Relaxed crystal structures

ZnH4C4O4 (C2), relaxed in PBE:
{"group": "C2", "cell": {"a": 7.645, "b": 6.346, "c": 6.519, "beta": 110.22}, "sites": [["Zn", "2a", 0, 0, 0], ["H", "4c", 0.1198, 0.3719, 0.6755], ["H", "4c", 0.2066, 0.5367, 0.5182], ["C", "4c", 0.0958, 0.5238, 0.5888], ["C", "4c", 0.1299, 0.6907, 0.7645], ["O", "4c", 0.0029, 0.8159, 0.2458], ["O", "4c", 0.2127, 0.1997, 0.0816]]}

Be(OH)2 (P212121), relaxed in PBE:
{"group": "P2_12_12_1", "cell": {"a": 4.543, "b": 4.683, "c": 7.027}, "sites": [["Be", "4a", 0.0428, 0.692, 0.6265], ["O", "4a", 0.1711, 0.1171, 0.057], ["O", "4a", 0.1535, 0.3937, 0.7248], ["H", "4a", 0.2238, 0.9154, 0.078], ["H", "4a", 0.3505, 0.4092, 0.7834]]}

AlO(OH) (Pmn21), relaxed in PBE:
{"group": "Pmn2_1", "cell": {"a": 2.863, "b": 4.267, "c": 4.772}, "sites": [["Al", "2a", 0, 0.2769, 0], ["O", "2a", 0, 0.4981, 0.3421], ["O", "2a", 0, -0.0011, 0.6432], ["H", "2a", 0, 0.1937, 0.5158]]}

Li2SO4·H2O (P21), relaxed in PBE:
{"group": "P2_1", "cell": {"a": 5.561, "b": 4.913, "c": 8.288, "beta": 107.18}, "sites": [["Li", "2a", 0.303, 0.511, 0.9943], ["Li", "2a", 0.5607, 0.496, 0.3954], ["S", "2a", 0.2953, 0.0142, 0.2089], ["O", "2a", 0.0234, 0.083, 0.1685], ["O", "2a", 0.4311, 0.1251, 0.3801], ["O", "2a", 0.4038, 0.1399, 0.0808], ["O", "2a", 0.3338, 0.7123, 0.21], ["O", "2a", 0.9116, 0.4374, 0.4104], ["H", "2a", 0.9672, 0.3613, 0.3176], ["H", "2a", 0.0092, 0.6033, 0.4516]]}

MgOH3F3 (R3c), relaxed in PBE:
{"group": "R3c", "cell": {"a": 5.711, "c": 14.183}, "sites": [["Mg", "6a", 0, 0, 0], ["O", "6a", 0, 0, 0.2612], ["F", "18b", 0.4318, -0.0042, 0.252], ["H", "18b", 0.1753, -0.0022, 0.2508]]}

H3BOF4 (Cc), relaxed in PBE:
{"group": "Cc", "cell": {"a": 7.917, "b": 7.696, "c": 7.667, "beta": 96.59}, "sites": [["B", "4a", 0, 0.2424, 0], ["F", "4a", 0.0992, 0.102, 0.0806], ["F", "4a", 0.8428, 0.1706, 0.9188], ["F", "4a", 0.0891, 0.3146, 0.866], ["F", "4a", -0.0295, 0.3657, 0.1224], ["O", "4a", 0.0733, 0.7739, 0.044], ["H", "4a", 0.0815, 0.9053, 0.0501], ["H", "4a", 0.1766, 0.7279, 0.992], ["H", "4a", 0.0747, 0.7298, 0.1687]]}

HBO2 (P212121), relaxed in PBE:
{"group": "P2_12_12_1", "cell": {"a": 4.173, "b": 4.346, "c": 6.494}, "sites": [["B", "4a", 0.0477, 0.7557, 0.6166], ["O", "4a", 0.1575, 0.1181, 0.0377], ["O", "4a", 0.1387, 0.502, 0.7708], ["H", "4a", 0.3686, 0.4999, 0.8214]]}

HB3O5 (Cmc21), relaxed in PBE:
{"group": "Cmc2_1", "cell": {"a": 12.586, "b": 4.832, "c": 4.281}, "sites": [["B", "8b", 0.1989, 0.1494, 0], ["B", "4a", 0, 0.3288, 0.9464], ["O", "8b", 0.0914, 0.1824, 0.0467], ["O", "8b", 0.2658, 0.3771, 0.1606], ["O", "4a", 0, 0.6155, 0.1021], ["H", "4a", 0, 0.7867, 0.9781]]}

HB3O5 (P21), relaxed in PBE:
{"group": "P2_1", "cell": {"a": 4.813, "b": 4.262, "c": 6.72, "beta": 109.92}, "sites": [["H", "2a", 0.2316, 0, 0.4171], ["B", "2a", 0.1487, 0.483, 0.1014], ["B", "2a", 0.1703, 0.5361, 0.5004], ["B", "2a", 0.4519, 0.9859, 0.1048], ["O", "2a", 0.114, 0.8842, 0.4892], ["O", "2a", 0.1439, 0.825, 0.0387], ["O", "2a", 0.2067, 0.4209, 0.3127], ["O", "2a", 0.3871, 0.3248, 0.0294], ["O", "2a", 0.4158, 0.4476, 0.6801]]}

Al(OH)F2 (I4122), relaxed in PBE:
{"group": "I4_122", "cell": {"a": 7.005, "c": 9.961}, "sites": [["Al", "8f", 0.0004, 0.25, 0.125], ["O", "8d", 0.1901, 0.1901, 0], ["H", "8d", 0.2878, 0.2878, 0], ["F", "8c", 0, 0, 0.1845], ["F", "8e", 0.1875, 0.8125, 0]]}

HB3O5 (P21), relaxed in PBE:
{"group": "P2_1", "cell": {"a": 4.671, "b": 4.257, "c": 6.687, "beta": 108.62}, "sites": [["H", "2a", 0.7585, 0.983, 0.1047], ["B", "2a", 0.1529, 0.9291, 0], ["B", "2a", 0.3748, -0.0217, 0.3929], ["B", "2a", 0.9689, -0.0191, 0.604], ["O", "2a", 0.8585, 0.0722, 0.0071], ["O", "2a", 0.385, 0.0229, 0.1889], ["O", "2a", 0.1731, 0.042, 0.8035], ["O", "2a", 0.6505, 0.1292, 0.5506], ["O", "2a", 0.0991, 0.1292, 0.4419]]}

HB3O5 (Pc), relaxed in PBE:
{"group": "Pc", "cell": {"a": 6.694, "b": 4.851, "c": 4.265, "beta": 109.93}, "sites": [["H", "2a", 0.903, 0.7096, 0.947], ["B", "2a", -0.0176, 0.1548, 0.9506], ["B", "2a", 0.3942, 0.1592, 0.208], ["B", "2a", 0.5995, 0.6481, 0.3204], ["O", "2a", 0.9498, 0.8765, 0.0883], ["O", "2a", 0.1887, 0.2434, 0.1446], ["O", "2a", 0.4646, 0.8775, 0.4041], ["O", "2a", 0.5355, 0.3759, 0.4453], ["O", "2a", 0.8197, 0.6667, 0.486]]}
